Relaxed structures: P42/mnm MgTa2O6(100) on Fm-3m CaO(100)

1 cell of MgTa2O6(100) on 4 of CaO(100), with [010] along [001]; the film is strained by +4.5% and +1.8% in the plane and −3.0% along its normal. The learned potential PET-MAD placed the film on the substrate, for up to three pairs of terminations. DFT then relaxed up to 6 Å on each side of the interface, with the rest of the substrate held and the rest of the film rigid, and the same atoms of each slab alone.

The interface (32 Ca, 8 Mg, 80 O and 16 Ta atoms), relaxed in r2SCAN+rVV10:
136
Lattice="3.3892 3.3892 0 -6.7783 6.7783 0 0 0 50.4" pbc="T T F"
O -0.001 3.386 6.533
Ca -1.694 5.081 6.502
Ca 1.696 5.081 6.502
O -3.39 6.775 6.533
O -0.001 6.775 6.533
Ca -5.083 8.47 6.502
Ca -1.694 8.47 6.502
O -3.39 10.165 6.533
O 1.694 1.694 8.878
Ca -3.388 3.388 8.868
Ca 0.001 3.388 8.868
O -1.695 5.084 8.878
O 1.694 5.084 8.878
Ca -6.778 6.777 8.868
Ca -3.389 6.777 8.868
O -1.695 8.473 8.878
O 0 0 11.26
Ca -1.695 1.695 11.26
Ca 1.695 1.695 11.26
O -3.389 3.389 11.26
O 0 3.389 11.26
Ca -5.084 5.084 11.26
Ca -1.695 5.084 11.26
O -3.389 6.778 11.26
Ca 0 0 13.656
O -1.695 1.695 13.656
O 1.695 1.695 13.656
Ca -3.389 3.389 13.656
Ca 0 3.389 13.656
O -5.084 5.084 13.656
O -1.695 5.084 13.656
Ca -3.389 6.778 13.656
O 0 0 16.053
Ca -1.695 1.695 16.053
Ca 1.695 1.695 16.053
O -3.389 3.389 16.053
O 0 3.389 16.053
Ca -5.084 5.084 16.053
Ca -1.695 5.084 16.053
O -3.389 6.778 16.053
Ca 0 0 18.45
O -1.695 1.695 18.45
O 1.695 1.695 18.45
Ca -3.389 3.389 18.45
Ca 0 3.389 18.45
O -5.084 5.084 18.45
O -1.695 5.084 18.45
Ca -3.389 6.778 18.45
Ca -1.704 1.72 20.845
Ca 1.705 1.704 20.819
O 0.038 3.37 20.842
Ca -5.057 5.073 20.845
Ca -1.696 5.082 20.829
O -3.407 6.815 20.842
O -0.003 6.774 20.838
O 0.01 0.009 20.862
O -1.659 1.703 23.14
O -5.074 5.118 23.139
O -1.714 5.062 23.09
Ca -6.754 6.801 23.121
Ca -0.011 6.766 23.237
Ca -0.04 3.467 23.298
Ca -3.31 6.737 23.297
O -5.064 8.49 23.478
Mg -4.999 8.552 25.449
O 0.452 3.209 25.655
O -3.563 7.225 25.655
O -1.328 5.443 25.997
Ta -0.719 3.845 26.964
Ta -2.927 6.053 26.963
O -2.661 4.11 27.569
O -0.742 2.017 27.679
O -4.756 6.027 27.675
O -4.152 9.398 28.243
O 0.261 4.663 28.291
O -2.109 7.03 28.291
Ta 2.135 4.307 29.142
Ta -2.462 8.906 29.141
Mg -0.144 6.626 29.188
O -6.284 7.265 30.007
O -1.669 2.676 30.093
O -4.093 5.103 30.088
O 0.989 3.4 30.479
O -1.237 5.531 30.55
O -3.371 7.761 30.478
Ta -0.736 3.788 31.432
Ta -2.982 6.036 31.429
Mg -5.246 8.303 31.429
O -2.478 4.297 32.324
O -0.346 2.065 32.373
O -4.705 6.418 32.368
O 0.38 4.724 32.769
O -2.041 7.153 32.763
O -4.172 9.379 32.817
Ta 2.102 4.341 33.712
Mg -0.161 6.608 33.713
Ta -2.427 8.872 33.711
O -6.321 7.219 34.607
O -1.674 2.674 34.654
O -4.094 5.093 34.652
O -3.37 7.753 35.044
O 0.99 3.404 35.05
O -1.236 5.524 35.096
Ta -0.736 3.788 35.994
Ta -2.982 6.036 35.991
Mg -5.246 8.303 35.991
O -0.346 2.065 36.936
O -2.478 4.297 36.886
O -4.705 6.418 36.93
O 0.38 4.724 37.331
O -2.041 7.153 37.325
O -4.172 9.379 37.379
Ta 2.102 4.341 38.274
Mg -0.161 6.608 38.275
Ta -2.427 8.872 38.273
O -1.694 2.644 39.227
O -4.126 5.075 39.225
O -6.332 7.213 39.169
O 0.972 3.381 39.602
O -3.388 7.738 39.599
O -1.238 5.532 39.662
Ta -0.734 3.82 40.546
Ta -2.952 6.035 40.547
Mg -5.219 8.329 40.559
O -0.356 2.011 41.463
O -2.502 4.267 41.451
O -4.76 6.412 41.46
O 0.309 4.549 41.946
O -2.224 7.078 41.949
O -4.327 9.219 42.121
Ta 2.199 4.412 42.8
Ta -2.357 8.969 42.8
Mg -0.073 6.699 43.004
O -6.414 7.135 43.761
O -1.943 2.286 43.871
O -4.483 4.828 43.871

The strained slab of P42/mnm MgTa2O6(100) alone (8 Mg, 48 O and 16 Ta atoms), relaxed in r2SCAN+rVV10:
72
Lattice="3.3892 3.3892 0 -6.7783 6.7783 0 0 0 32" pbc="T T F"
O 0.683 3.201 6.984
O -3.556 7.442 6.984
O -1.262 5.496 7.087
Mg -5.058 8.479 7.826
Ta -0.602 3.936 8.043
Ta -2.823 6.156 8.043
O -2.564 4.194 8.738
O -0.496 2.047 8.884
O -4.713 6.263 8.881
O 0.374 4.758 9.394
O -2.001 7.132 9.394
O -4.134 9.403 9.4
Ta 2.193 4.394 10.3
Mg -0.076 6.681 10.293
Ta -2.363 8.951 10.299
O -1.621 2.712 11.247
O -4.044 5.138 11.242
O -6.253 7.283 11.172
O 1.028 3.442 11.622
O -3.317 7.787 11.621
O -1.181 5.574 11.683
Ta -0.67 3.84 12.58
Ta -2.917 6.089 12.577
Mg -5.18 8.355 12.577
O -0.281 2.118 13.521
O -2.412 4.349 13.472
O -4.64 6.47 13.516
O 0.445 4.777 13.917
O -1.976 7.205 13.911
O -4.107 9.432 13.965
Ta 2.167 4.394 14.86
Mg -0.096 6.661 14.861
Ta -2.362 8.925 14.859
O -1.609 2.726 15.802
O -4.028 5.145 15.8
O -6.256 7.272 15.755
O 1.055 3.457 16.198
O -1.171 5.576 16.244
O -3.304 7.806 16.192
Ta -0.67 3.84 17.142
Ta -2.917 6.089 17.139
Mg -5.18 8.355 17.139
O -2.412 4.349 18.034
O -0.281 2.118 18.084
O -4.64 6.47 18.078
O 0.445 4.777 18.479
O -1.976 7.205 18.473
O -4.107 9.432 18.527
Ta 2.167 4.394 19.422
Mg -0.096 6.661 19.423
Ta -2.362 8.925 19.421
O -6.267 7.265 20.317
O -1.628 2.696 20.375
O -4.06 5.128 20.373
O -3.322 7.79 20.747
O 1.037 3.434 20.751
O -1.172 5.584 20.811
Ta -0.669 3.873 21.694
Ta -2.886 6.088 21.695
Mg -5.153 8.382 21.707
O -0.29 2.064 22.611
O -2.437 4.32 22.599
O -4.695 6.465 22.608
O 0.374 4.602 23.094
O -2.158 7.13 23.097
O -4.261 9.272 23.269
Ta 2.264 4.465 23.948
Ta -2.292 9.021 23.948
Mg -0.007 6.751 24.152
O -6.348 7.187 24.909
O -1.878 2.338 25.019
O -4.417 4.88 25.019
